Relaxed structures from a DFT study of these cases:
- interstitial W in W5Si3 (I4/mcm)
- Si vacancy in W5Si3 (I4/mcm)
- interstitial Si in W5Si3 (I4/mcm)
- W on Si's site in W5Si3 (I4/mcm)
- W vacancy in W5Si3 (I4/mcm)
- Si on W's site in W5Si3 (I4/mcm)

They can include metastable forms and reference structures, such as a clean host or a free molecule. Learned potentials proposed many of the starting structures, and made any amorphous part.

A periodic cell (Si73W120), relaxed in r2SCAN:
193
Lattice="9.6167 9.6167 0 9.6167 -9.6167 0 0 9.6167 -14.8322" pbc="T T T"
W 10.329 7.456 -14.827
W 7.463 8.906 -14.814
W 11.774 10.316 -14.827
W 2.152 10.375 -14.828
W 8.878 11.767 -14.824
W 4.1 12.287 -14.816
W 13.695 12.282 -14.802
Si 8.033 16.048 -14.804
W 10.382 17.111 -14.8
W 12.231 14.858 -14.388
Si 3.164 8.105 -14.295
Si 9.619 0.009 -13.587
W 9.599 4.818 -13.607
Si 14.43 4.813 -13.596
Si 9.613 9.617 -13.593
W 14.436 9.607 -13.603
W 4.876 9.701 -13.571
W 9.634 14.372 -13.583
Si 4.857 4.775 -13.532
W 7.469 0.718 -12.364
Si 12.811 1.63 -12.352
W 10.328 2.159 -12.362
Si 7.99 3.195 -12.385
W 12.271 4.086 -12.366
W 16.583 5.535 -12.352
Si 11.225 6.418 -12.376
W 13.7 6.957 -12.368
W 8.882 7.468 -12.365
Si 6.419 8.005 -12.366
Si 16.044 7.998 -12.365
W 11.762 8.877 -12.355
Si 12.81 11.188 -12.376
W 5.53 2.633 -12.331
W 6.961 5.541 -12.346
Si 1.622 6.434 -12.273
W 18.507 7.464 -12.337
W 7.477 10.347 -12.332
W 10.335 11.743 -12.312
W 5.538 12.291 -12.341
Si 7.998 12.804 -12.346
W 4.121 6.938 -12.228
W 2.12 8.947 -12.236
W 12.288 13.603 -12.138
Si 9.594 0.016 -11.102
Si 4.832 4.789 -11.067
W 9.607 4.807 -11.137
Si 14.425 4.81 -11.133
W 4.816 9.627 -11.102
Si 9.616 9.61 -11.121
W 14.431 9.611 -11.128
W 9.62 14.41 -11.11
W 10.344 -2.152 -9.858
W 7.465 -0.729 -9.889
Si 6.427 1.611 -9.891
W 8.89 2.157 -9.884
W 4.084 2.64 -9.85
W 13.692 2.66 -9.888
Si 11.223 3.204 -9.905
W 6.969 4.081 -9.876
W 16.578 4.077 -9.892
W 12.273 5.532 -9.914
Si 8.003 6.422 -9.897
Si 17.626 6.42 -9.904
W 15.161 6.958 -9.906
W 10.339 7.462 -9.905
Si 3.193 8.012 -9.853
Si 12.812 7.999 -9.909
W 7.464 8.89 -9.885
W 11.774 10.335 -9.882
Si 6.419 11.233 -9.878
W 8.879 11.76 -9.87
W 11.766 0.754 -9.844
W 2.657 5.547 -9.824
W 5.549 6.964 -9.838
Si 11.219 12.794 -9.824
W 9.617 4.812 -8.666
Si 14.429 4.806 -8.679
Si 9.615 9.615 -8.66
W 14.424 9.619 -8.662
Si 9.618 0.001 -8.644
Si 4.811 4.804 -8.626
W 4.805 9.616 -8.638
W 9.615 14.426 -8.642
W 12.269 4.068 -7.466
W 16.593 5.533 -7.454
Si 11.222 6.424 -7.451
W 13.687 6.96 -7.481
W 8.863 7.467 -7.46
Si 16.056 8.014 -7.481
Si 11.234 -3.196 -7.395
W 8.899 -2.157 -7.422
W 11.772 -0.723 -7.4
W 7.473 0.738 -7.434
Si 3.196 1.607 -7.4
Si 12.811 1.613 -7.408
W 10.344 2.153 -7.419
W 15.152 2.648 -7.428
W 5.539 2.655 -7.412
Si 8.001 3.197 -7.426
W 2.659 4.072 -7.399
W 6.957 5.541 -7.416
W 4.084 6.96 -7.39
Si 6.413 8.01 -7.4
W 11.768 8.889 -7.446
W 7.46 10.344 -7.42
W 10.346 11.768 -7.415
Si 8.005 12.806 -7.414
W 9.622 -4.814 -6.176
W 4.823 -0.003 -6.194
Si 9.624 0.001 -6.183
W 14.426 0.009 -6.167
Si 4.807 4.808 -6.171
W 9.606 4.801 -6.202
Si 14.445 4.785 -6.237
Si 9.6 9.64 -6.203
W 15.247 6.946 -5.166
W 12.296 5.495 -5.076
W 10.286 7.497 -5.068
W 7.49 -0.718 -4.992
Si 6.43 1.619 -4.958
W 8.886 2.14 -4.973
W 4.082 2.651 -4.952
W 13.693 2.656 -4.958
W 6.942 4.078 -4.963
W 16.6 4.086 -4.973
Si 7.987 6.423 -4.952
Si 12.799 7.995 -5.031
W 11.77 10.343 -4.967
Si 8.046 -3.193 -4.929
W 10.356 -2.145 -4.949
Si 12.816 -1.608 -4.929
W 11.765 0.735 -4.939
Si 16.039 1.627 -4.92
Si 1.619 3.189 -4.939
Si 11.229 3.198 -4.938
W 2.66 5.533 -4.936
W 5.531 6.963 -4.938
W 7.457 8.905 -4.942
W 8.898 11.765 -4.94
Si 14.459 4.759 -3.772
W 9.627 -4.819 -3.702
W 4.861 -0.017 -3.721
Si 9.617 0.004 -3.711
W 14.416 0.018 -3.697
W 9.533 4.74 -3.733
Si 4.803 4.803 -3.708
Si 9.608 9.615 -3.717
Si 11.129 6.452 -3.01
W 13.992 7.003 -2.917
W 6.952 -4.079 -2.502
Si 11.241 -3.189 -2.472
W 13.705 -2.66 -2.468
W 8.917 -2.158 -2.477
W 11.778 -0.713 -2.478
W 7.466 0.739 -2.481
W 17.082 0.734 -2.464
Si 3.185 1.584 -2.501
Si 12.792 1.684 -2.458
W 0.736 2.137 -2.471
W 10.327 2.153 -2.49
W 5.505 2.65 -2.469
Si 17.617 3.188 -2.462
W 2.656 4.08 -2.467
W 6.946 5.516 -2.488
W 8.859 7.464 -2.476
Si 6.42 8.01 -2.47
W 11.739 8.851 -2.505
W 15.133 2.689 -2.448
Si 8 3.199 -2.383
W 12.266 4.275 -2.447
Si 6.504 -1.573 -2.347
W 9.676 4.9 -1.251
W 9.613 -4.797 -1.236
W 4.717 -0.059 -1.221
Si 9.617 0 -1.236
W 14.414 0.004 -1.236
Si 4.808 4.809 -1.236
Si 14.351 4.882 -1.236
Si 12.472 6.761 -1.236
Si 9.638 9.596 -1.236
Si 6.418 1.617 -0.089
Si 11.19 3.113 -0.125
W 8.883 -7.465 -0.009
Si 11.224 -6.42 -0.002
W 6.928 -5.516 -0.025
W 12.276 -4.088 -0.004
Si 7.933 -3.175 -0.014
W 15.153 -2.656 -0.005
W 5.342 -2.649 -0.025
Si 12.805 -1.624 0
W 17.096 -0.736 -0.001
Si 16.045 1.617 -0.01
W 6.967 4.112 -0.003

A periodic cell (Si73W120), relaxed in r2SCAN:
193
Lattice="9.6167 9.6167 0 9.6167 -9.6167 0 0 9.6167 -14.8322" pbc="T T T"
Si 6.427 11.236 -14.808
Si 11.216 12.85 -14.683
Si 8.041 16.024 -14.683
Si 9.614 0.019 -13.611
Si 4.828 4.806 -13.611
W 9.619 4.811 -13.595
Si 14.399 4.804 -13.608
W 4.801 9.609 -13.597
Si 9.613 9.59 -13.608
W 14.425 9.616 -13.592
Si 8.814 13.622 -13.571
W 10.47 15.279 -13.582
W 7.463 0.713 -12.359
Si 12.789 1.609 -12.369
W 10.329 2.158 -12.365
W 5.521 2.654 -12.359
Si 7.994 3.186 -12.353
W 12.259 4.084 -12.361
W 16.544 5.433 -12.373
W 6.966 5.521 -12.365
Si 11.238 6.43 -12.354
W 4.13 6.943 -12.353
W 13.712 6.955 -12.364
W 8.892 7.451 -12.361
W 18.56 7.52 -12.355
Si 6.417 7.981 -12.369
Si 16.059 7.969 -12.365
W 2.135 8.938 -12.353
W 11.763 8.903 -12.364
W 7.459 10.267 -12.368
Si 12.777 11.251 -12.365
W 10.241 11.735 -12.373
W 5.458 12.267 -12.368
W 12.329 13.751 -12.355
Si 7.813 12.621 -11.757
Si 1.776 6.584 -11.643
W 9.569 14.377 -11.245
Si 9.609 0.021 -11.106
Si 4.829 4.8 -11.106
W 9.615 4.807 -11.119
Si 14.407 4.806 -11.114
W 4.796 9.605 -11.113
Si 9.615 9.599 -11.114
W 14.422 9.613 -11.128
Si 17.621 6.417 -9.99
Si 11.226 12.812 -9.99
W 7.454 -0.72 -9.865
W 11.763 0.725 -9.856
Si 6.424 1.616 -9.9
W 8.891 2.16 -9.878
W 4.088 2.646 -9.865
W 13.689 2.654 -9.864
Si 11.226 3.192 -9.886
W 6.968 4.082 -9.878
W 12.263 5.528 -9.884
Si 8 6.417 -9.886
W 5.534 6.955 -9.856
W 15.145 6.96 -9.876
W 10.337 7.455 -9.884
Si 12.806 7.997 -9.894
W 7.462 8.881 -9.864
W 11.768 10.337 -9.876
Si 6.425 11.233 -9.86
W 16.514 4.13 -9.756
Si 3.176 7.985 -9.835
W 8.939 11.706 -9.756
W 10.271 -2.082 -9.729
W 2.726 5.462 -9.729
W 14.424 9.615 -8.66
W 9.614 14.422 -8.693
Si 9.593 0.043 -8.615
Si 4.851 4.785 -8.615
W 9.615 4.806 -8.635
Si 14.386 4.822 -8.628
W 4.804 9.612 -8.648
Si 9.63 9.578 -8.628
W 8.853 -2.153 -7.356
W 11.766 -0.724 -7.388
W 7.46 0.729 -7.395
Si 12.805 1.613 -7.417
W 10.342 2.161 -7.394
W 5.538 2.652 -7.395
W 15.142 2.652 -7.398
Si 8.005 3.196 -7.402
W 2.655 4.044 -7.356
W 12.263 4.079 -7.4
W 6.969 5.533 -7.394
W 16.574 5.559 -7.372
Si 1.612 6.42 -7.43
Si 11.225 6.417 -7.409
W 4.084 6.957 -7.388
W 13.694 6.96 -7.407
W 8.887 7.455 -7.4
Si 6.421 7.997 -7.417
Si 16.024 8.013 -7.43
W 11.769 8.885 -7.407
W 7.46 10.334 -7.398
Si 12.821 11.215 -7.43
W 10.368 11.766 -7.372
Si 7.997 12.805 -7.433
W 9.615 -4.81 -6.213
W 4.81 0.002 -6.185
Si 9.616 0.004 -6.168
W 14.422 -0.004 -6.18
Si 4.813 4.807 -6.168
Si 14.421 4.806 -6.178
Si 9.615 9.612 -6.178
W 9.617 4.809 -6.144
Si 8.01 -3.198 -4.951
Si 16.035 1.61 -4.956
W 13.694 2.649 -4.953
Si 1.61 3.202 -4.951
W 16.585 4.074 -4.956
W 12.271 5.544 -4.957
W 15.165 6.965 -4.96
W 10.352 7.462 -4.957
Si 12.817 8.009 -4.961
W 7.457 8.885 -4.953
W 11.773 10.357 -4.96
W 8.882 11.776 -4.956
W 10.35 -2.156 -4.946
Si 12.815 -1.61 -4.94
W 7.462 -0.73 -4.944
W 11.771 0.734 -4.944
Si 6.424 1.615 -4.95
W 8.888 2.156 -4.941
W 4.078 2.654 -4.944
Si 11.227 3.201 -4.932
W 6.965 4.079 -4.941
W 2.653 5.542 -4.946
Si 8.009 6.419 -4.932
W 5.542 6.963 -4.944
W 9.619 -4.806 -3.726
W 4.815 0.007 -3.715
Si 9.618 -0.002 -3.717
W 14.426 0.001 -3.708
Si 4.807 4.81 -3.717
W 9.619 4.811 -3.651
Si 14.435 4.808 -3.733
Si 9.616 9.626 -3.733
W 6.985 -4.081 -2.51
Si 11.232 -3.193 -2.477
W 13.699 -2.651 -2.485
W 8.897 -2.159 -2.494
Si 6.432 -1.617 -2.472
Si 16.031 -1.605 -2.453
W 11.774 -0.726 -2.485
W 7.454 0.722 -2.508
W 17.075 0.734 -2.501
Si 3.191 1.623 -2.472
Si 12.82 1.606 -2.453
W 10.359 2.141 -2.509
W 0.727 2.177 -2.51
W 5.53 2.645 -2.508
W 15.159 2.65 -2.501
Si 17.623 3.198 -2.478
W 2.649 4.088 -2.494
W 12.298 4.057 -2.535
W 6.949 5.551 -2.509
W 13.716 6.982 -2.544
W 8.865 7.49 -2.535
W 11.79 8.908 -2.544
Si 8.005 3.197 -2.44
Si 11.23 6.422 -2.446
Si 9.636 -0.046 -1.274
Si 4.762 4.828 -1.274
Si 14.513 4.783 -1.304
Si 9.591 9.705 -1.304
W 9.621 -4.804 -1.243
W 4.81 0.001 -1.24
W 14.427 0.002 -1.23
W 9.607 4.799 -1.094
W 12.477 5.503 -0.228
W 10.311 7.669 -0.228
W 8.923 2.029 -0.135
W 6.838 4.115 -0.135
W 8.893 -7.449 -0.007
Si 11.228 -6.42 -0.005
W 6.976 -5.532 -0.007
W 12.265 -4.081 -0.006
Si 8.005 -3.197 -0.005
W 5.534 -2.657 -0.047
W 15.16 -2.659 -0.009
W 10.345 -2.16 -0.006
Si 3.191 -1.618 -0.004
Si 12.81 -1.615 0.001
W 7.466 -0.737 -0.04
W 17.093 -0.736 -0.019
W 2.152 0.726 -0.047
W 11.766 0.735 -0.009
Si 16.042 1.617 0
W 4.072 2.658 -0.04
W 13.69 2.668 -0.019

A periodic cell (Si72W121), relaxed in r2SCAN:
193
Lattice="9.6167 9.6167 0 9.6167 -9.6167 0 0 9.6167 -14.8322" pbc="T T T"
Si 11.238 3.187 -14.82
Si 3.127 7.995 -14.805
Si 12.762 8.037 -14.789
W 2.125 10.333 -14.796
W 11.769 10.347 -14.83
Si 6.43 11.298 -14.805
Si 16.005 11.28 -14.789
W 4.092 12.3 -14.796
W 13.695 12.273 -14.83
W 6.982 13.852 -14.788
W 10.189 17.06 -14.788
Si 11.206 12.836 -14.708
Si 9.51 -0.106 -13.596
Si 4.809 4.809 -13.596
W 9.613 4.812 -13.598
Si 14.531 4.915 -13.596
W 16.829 7.213 -13.596
W 14.618 9.424 -13.587
W 4.812 9.613 -13.595
Si 9.616 9.616 -13.596
W 9.424 14.618 -13.605
Si 12.836 11.206 -12.484
Si 12.804 1.621 -12.372
W 10.333 2.125 -12.397
W 5.519 2.645 -12.361
Si 7.995 3.127 -12.387
W 12.3 4.092 -12.397
W 6.97 5.517 -12.361
Si 1.663 6.388 -12.404
Si 11.298 6.43 -12.387
W 4.098 6.963 -12.357
W 13.852 6.982 -12.404
W 8.908 7.455 -12.361
Si 6.435 7.99 -12.361
W 11.78 8.906 -12.361
W 17.06 10.189 -12.404
W 7.462 10.327 -12.357
W 10.347 11.769 -12.362
Si 8.037 12.762 -12.404
W 12.273 13.695 -12.362
W 2.132 8.879 -12.331
W 5.546 12.293 -12.331
W 16.591 5.336 -11.932
W 18.706 7.451 -11.932
Si 16.058 7.984 -11.595
Si 9.639 0.063 -11.067
Si 4.809 4.799 -11.129
W 9.629 4.796 -11.144
Si 14.362 4.786 -11.067
W 4.809 9.616 -11.134
Si 9.626 9.616 -11.129
W 14.354 9.688 -11.108
W 9.652 14.39 -11.098
W 11.788 0.713 -9.864
Si 6.425 1.617 -9.899
W 8.902 2.165 -9.872
W 13.712 2.637 -9.864
W 4.084 2.666 -9.868
Si 11.245 3.181 -9.93
W 6.963 4.072 -9.904
W 2.676 5.528 -9.851
W 12.26 5.524 -9.872
Si 8.017 6.409 -9.913
W 5.55 6.948 -9.892
W 10.354 7.462 -9.904
Si 3.232 7.996 -9.902
Si 12.808 8 -9.899
W 7.477 8.875 -9.892
W 11.759 10.341 -9.868
Si 6.429 11.193 -9.902
W 8.897 11.749 -9.851
Si 11.248 12.794 -9.865
W 10.426 -2.135 -9.697
W 7.519 -0.64 -9.676
W 16.56 3.999 -9.697
Si 17.612 6.43 -9.74
W 15.065 6.906 -9.676
Si 4.816 4.805 -8.663
W 9.628 4.797 -8.672
W 4.807 9.618 -8.657
Si 9.62 9.609 -8.663
Si 9.659 0.032 -8.585
Si 14.393 4.766 -8.585
W 14.412 9.63 -8.627
W 9.633 14.409 -8.63
W 6.963 5.533 -7.452
W 8.892 7.462 -7.452
Si 6.423 8.002 -7.451
Si 11.238 -3.204 -7.378
Si 6.415 -1.606 -7.368
W 11.784 -0.725 -7.377
Si 3.197 1.611 -7.406
Si 12.81 1.615 -7.416
W 10.347 2.164 -7.398
W 15.15 2.641 -7.377
W 5.541 2.657 -7.421
Si 8.01 3.205 -7.436
Si 17.629 3.187 -7.378
W 2.663 4.067 -7.414
W 12.261 4.078 -7.398
Si 11.22 6.415 -7.436
W 4.081 6.962 -7.428
W 11.768 8.884 -7.421
W 7.463 10.344 -7.428
W 10.358 11.762 -7.414
W 8.88 -2.151 -7.345
W 7.468 0.765 -7.333
W 16.576 5.545 -7.345
W 13.66 6.957 -7.333
W 9.616 -4.808 -6.164
W 4.811 -0.003 -6.163
W 14.426 -0.001 -6.196
Si 4.806 4.805 -6.212
W 9.614 4.811 -6.197
Si 9.62 9.619 -6.212
Si 9.619 0.003 -6.148
Si 14.422 4.806 -6.148
Si 12.804 -1.604 -4.982
Si 16.029 1.621 -4.982
W 4.078 2.644 -4.962
Si 11.228 3.197 -4.955
W 6.957 4.044 -5.027
W 2.641 5.534 -4.983
Si 8.01 6.415 -4.992
W 5.545 6.96 -5.015
W 10.382 7.468 -5.027
W 7.465 8.88 -5.015
W 11.781 10.347 -4.962
W 8.892 11.784 -4.983
Si 8.002 -3.193 -4.909
W 10.344 -2.153 -4.932
W 7.462 -0.724 -4.908
W 11.762 0.741 -4.947
Si 6.415 1.604 -4.924
W 8.884 2.152 -4.939
W 13.684 2.663 -4.947
Si 1.615 3.193 -4.944
W 16.578 4.081 -4.932
W 12.273 5.541 -4.939
W 15.149 6.963 -4.908
Si 12.821 8.01 -4.924
Si 4.766 4.776 -3.775
Si 9.649 9.659 -3.775
W 9.618 -4.809 -3.703
W 4.797 0.011 -3.688
Si 9.609 0.003 -3.697
W 14.409 0.016 -3.73
W 9.63 4.795 -3.733
Si 14.422 4.816 -3.697
W 13.616 -2.673 -2.663
W 17.098 0.809 -2.663
W 6.906 5.448 -2.684
W 8.977 7.519 -2.684
Si 6.43 7.995 -2.62
Si 7.996 -6.384 -2.458
W 6.948 -4.066 -2.468
Si 11.193 -3.188 -2.458
W 8.875 -2.14 -2.468
W 11.749 -0.72 -2.509
W 7.462 0.737 -2.456
Si 12.794 1.631 -2.495
W 10.341 2.143 -2.492
W 0.713 2.172 -2.496
W 5.524 2.643 -2.489
W 15.145 2.676 -2.509
Si 8 3.191 -2.461
W 2.637 4.096 -2.496
W 12.283 4.084 -2.492
Si 11.234 6.425 -2.461
W 13.688 6.963 -2.456
W 11.782 8.902 -2.489
Si 6.409 -1.6 -2.447
Si 3.181 1.628 -2.431
W 14.39 0.035 -1.262
Si 4.786 4.746 -1.293
W 9.688 4.738 -1.253
Si 9.68 9.639 -1.293
W 9.616 -4.808 -1.227
W 4.796 0.012 -1.216
Si 9.616 0.01 -1.231
Si 14.416 4.809 -1.231
Si 7.984 6.441 -0.765
W 14.952 -2.642 -0.428
W 17.068 -0.527 -0.428
W 8.879 -7.485 -0.029
W 6.963 -5.519 -0.003
W 12.293 -4.071 -0.029
Si 7.99 -3.182 0
W 5.517 -2.647 0.001
W 10.327 -2.155 -0.003
W 7.455 -0.708 0.001
W 8.906 2.163 0
W 12.262 5.519 0

A periodic cell (Si72W121), relaxed in r2SCAN:
193
Lattice="9.6167 9.6167 0 9.6167 -9.6167 0 0 9.6167 -14.8322" pbc="T T T"
W 5.548 6.948 -14.784
W 2.14 10.356 -14.784
W 8.894 11.77 -14.83
W 6.961 13.703 -14.83
Si 3.185 7.993 -14.703
W 12.357 15.028 -14.533
W 10.22 17.165 -14.533
W 9.618 4.81 -13.611
Si 14.43 4.813 -13.61
W 4.817 9.625 -13.602
Si 9.621 9.621 -13.61
W 14.43 9.621 -13.609
W 9.604 14.412 -13.582
Si 9.582 0.076 -13.544
Si 4.884 4.773 -13.544
Si 12.811 1.616 -12.382
Si 8.001 3.193 -12.374
W 12.278 4.084 -12.38
W 16.574 5.538 -12.352
Si 11.231 6.422 -12.383
W 13.698 6.959 -12.376
W 8.892 7.47 -12.38
Si 6.425 8.003 -12.382
Si 16.018 8.006 -12.374
W 11.767 8.889 -12.376
W 7.465 10.347 -12.375
Si 12.814 11.21 -12.374
W 10.347 11.766 -12.352
W 5.539 12.274 -12.375
Si 8.001 12.809 -12.356
W 7.451 0.724 -12.339
W 10.348 2.172 -12.346
W 5.532 2.642 -12.339
W 6.98 5.539 -12.346
Si 1.614 6.422 -12.31
W 4.09 6.96 -12.32
W 2.152 8.898 -12.32
W 18.449 7.47 -12.248
W 12.278 13.641 -12.248
Si 9.616 0.011 -11.1
Si 4.819 4.808 -11.1
W 9.617 4.808 -11.145
Si 14.428 4.808 -11.147
W 4.812 9.621 -11.133
Si 9.616 9.619 -11.147
W 14.419 9.61 -11.129
W 9.619 14.428 -11.116
W 10.346 -2.153 -9.864
W 7.458 -0.724 -9.876
W 11.773 0.731 -9.889
Si 6.417 1.609 -9.887
W 8.88 2.156 -9.897
W 4.085 2.65 -9.876
W 13.704 2.646 -9.929
Si 11.228 3.192 -9.926
W 6.964 4.072 -9.897
W 16.58 4.072 -9.906
W 2.655 5.538 -9.864
W 12.275 5.544 -9.939
Si 8 6.419 -9.926
Si 17.617 6.415 -9.873
W 5.54 6.965 -9.889
W 15.165 6.968 -9.928
W 10.353 7.466 -9.939
Si 3.198 8.006 -9.878
Si 12.812 8.003 -9.879
W 7.454 8.896 -9.929
W 11.777 10.357 -9.928
Si 6.421 11.23 -9.899
W 8.88 11.772 -9.906
Si 11.223 12.809 -9.873
Si 9.615 0 -8.651
Si 4.808 4.807 -8.651
W 9.632 4.823 -8.679
Si 14.443 4.802 -8.697
W 4.808 9.617 -8.66
Si 9.61 9.635 -8.697
W 14.42 9.612 -8.655
W 9.614 14.422 -8.648
W 12.276 4.031 -7.574
W 8.84 7.468 -7.574
W 10.34 2.142 -7.45
W 15.141 2.639 -7.451
Si 7.995 3.186 -7.456
W 6.95 5.532 -7.45
W 13.752 6.933 -7.457
W 11.742 8.944 -7.457
W 7.447 10.333 -7.451
Si 11.227 -3.199 -7.406
W 8.892 -2.15 -7.417
Si 6.429 -1.616 -7.413
W 11.762 -0.734 -7.426
W 7.471 0.721 -7.429
Si 3.193 1.621 -7.413
Si 12.806 1.59 -7.422
W 5.53 2.663 -7.429
Si 17.613 3.188 -7.407
W 2.658 4.083 -7.417
W 16.6 5.532 -7.439
Si 11.255 6.446 -7.435
W 4.074 6.954 -7.426
Si 6.398 7.997 -7.422
W 10.34 11.792 -7.439
W 9.618 -4.807 -6.179
W 4.837 0.028 -6.192
Si 9.618 -0.001 -6.184
W 14.418 -0.007 -6.184
Si 4.807 4.81 -6.184
W 9.593 4.784 -6.225
Si 14.499 4.762 -6.244
Si 9.57 9.691 -6.244
W 12.325 5.282 -5.229
W 10.091 7.517 -5.229
W 12.724 7.916 -5.066
W 7.466 -0.722 -4.955
W 11.775 0.692 -4.951
W 8.884 2.139 -4.963
W 13.691 2.645 -4.975
W 4.087 2.657 -4.955
Si 11.2 3.121 -4.952
W 6.947 4.076 -4.963
Si 7.929 6.391 -4.952
W 15.186 6.916 -4.959
W 5.501 6.967 -4.951
W 7.454 8.883 -4.975
W 11.725 10.378 -4.959
Si 8.011 -3.199 -4.939
W 10.337 -2.148 -4.947
Si 12.801 -1.624 -4.947
Si 6.427 1.618 -4.93
Si 16.037 1.612 -4.938
Si 1.609 3.203 -4.939
W 16.579 4.08 -4.944
W 2.66 5.529 -4.947
W 8.889 11.771 -4.944
W 9.624 -4.801 -3.708
W 4.808 -0.001 -3.722
Si 9.618 0.004 -3.711
W 14.418 -0.007 -3.708
Si 4.813 4.81 -3.711
W 9.6 4.792 -3.736
Si 14.409 4.787 -3.723
Si 9.595 9.6 -3.723
Si 11.376 6.568 -3.523
W 6.958 -4.084 -2.473
Si 11.241 -3.184 -2.48
W 13.714 -2.648 -2.47
W 8.899 -2.148 -2.476
Si 6.437 -1.607 -2.482
W 11.777 -0.711 -2.47
W 7.469 0.725 -2.468
W 17.093 0.712 -2.479
Si 3.201 1.629 -2.482
Si 12.798 1.675 -2.486
W 0.724 2.15 -2.473
W 10.331 2.158 -2.48
W 5.534 2.661 -2.468
W 15.137 2.668 -2.479
Si 8.006 3.197 -2.455
Si 17.614 3.188 -2.487
W 2.66 4.09 -2.476
W 12.224 4.248 -2.455
W 6.966 5.523 -2.48
W 13.754 6.947 -2.486
W 9.056 7.415 -2.455
Si 6.484 7.99 -2.486
W 11.755 8.946 -2.486
Si 11.422 6.614 -1.436
W 14.425 0 -1.251
W 9.621 -4.804 -1.245
W 4.782 -0.027 -1.243
Si 9.621 0.007 -1.242
Si 4.815 4.812 -1.242
W 9.631 4.823 -1.242
Si 14.42 4.809 -1.217
Si 9.618 9.611 -1.217
W 8.894 -7.451 -0.004
Si 11.233 -6.421 -0.017
W 6.974 -5.531 -0.004
W 12.277 -4.083 -0.009
Si 8.004 -3.192 -0.017
W 15.151 -2.651 -0.008
W 10.342 -2.148 -0.009
Si 12.812 -1.613 -0.007
W 7.466 -0.723 -0.003
W 17.083 -0.713 0
W 11.774 0.726 -0.008
Si 6.42 1.612 -0.029
Si 16.044 1.619 -0.021
W 4.085 2.657 -0.003
W 13.712 2.658 0
Si 11.228 3.177 -0.011
Si 7.986 6.419 -0.011
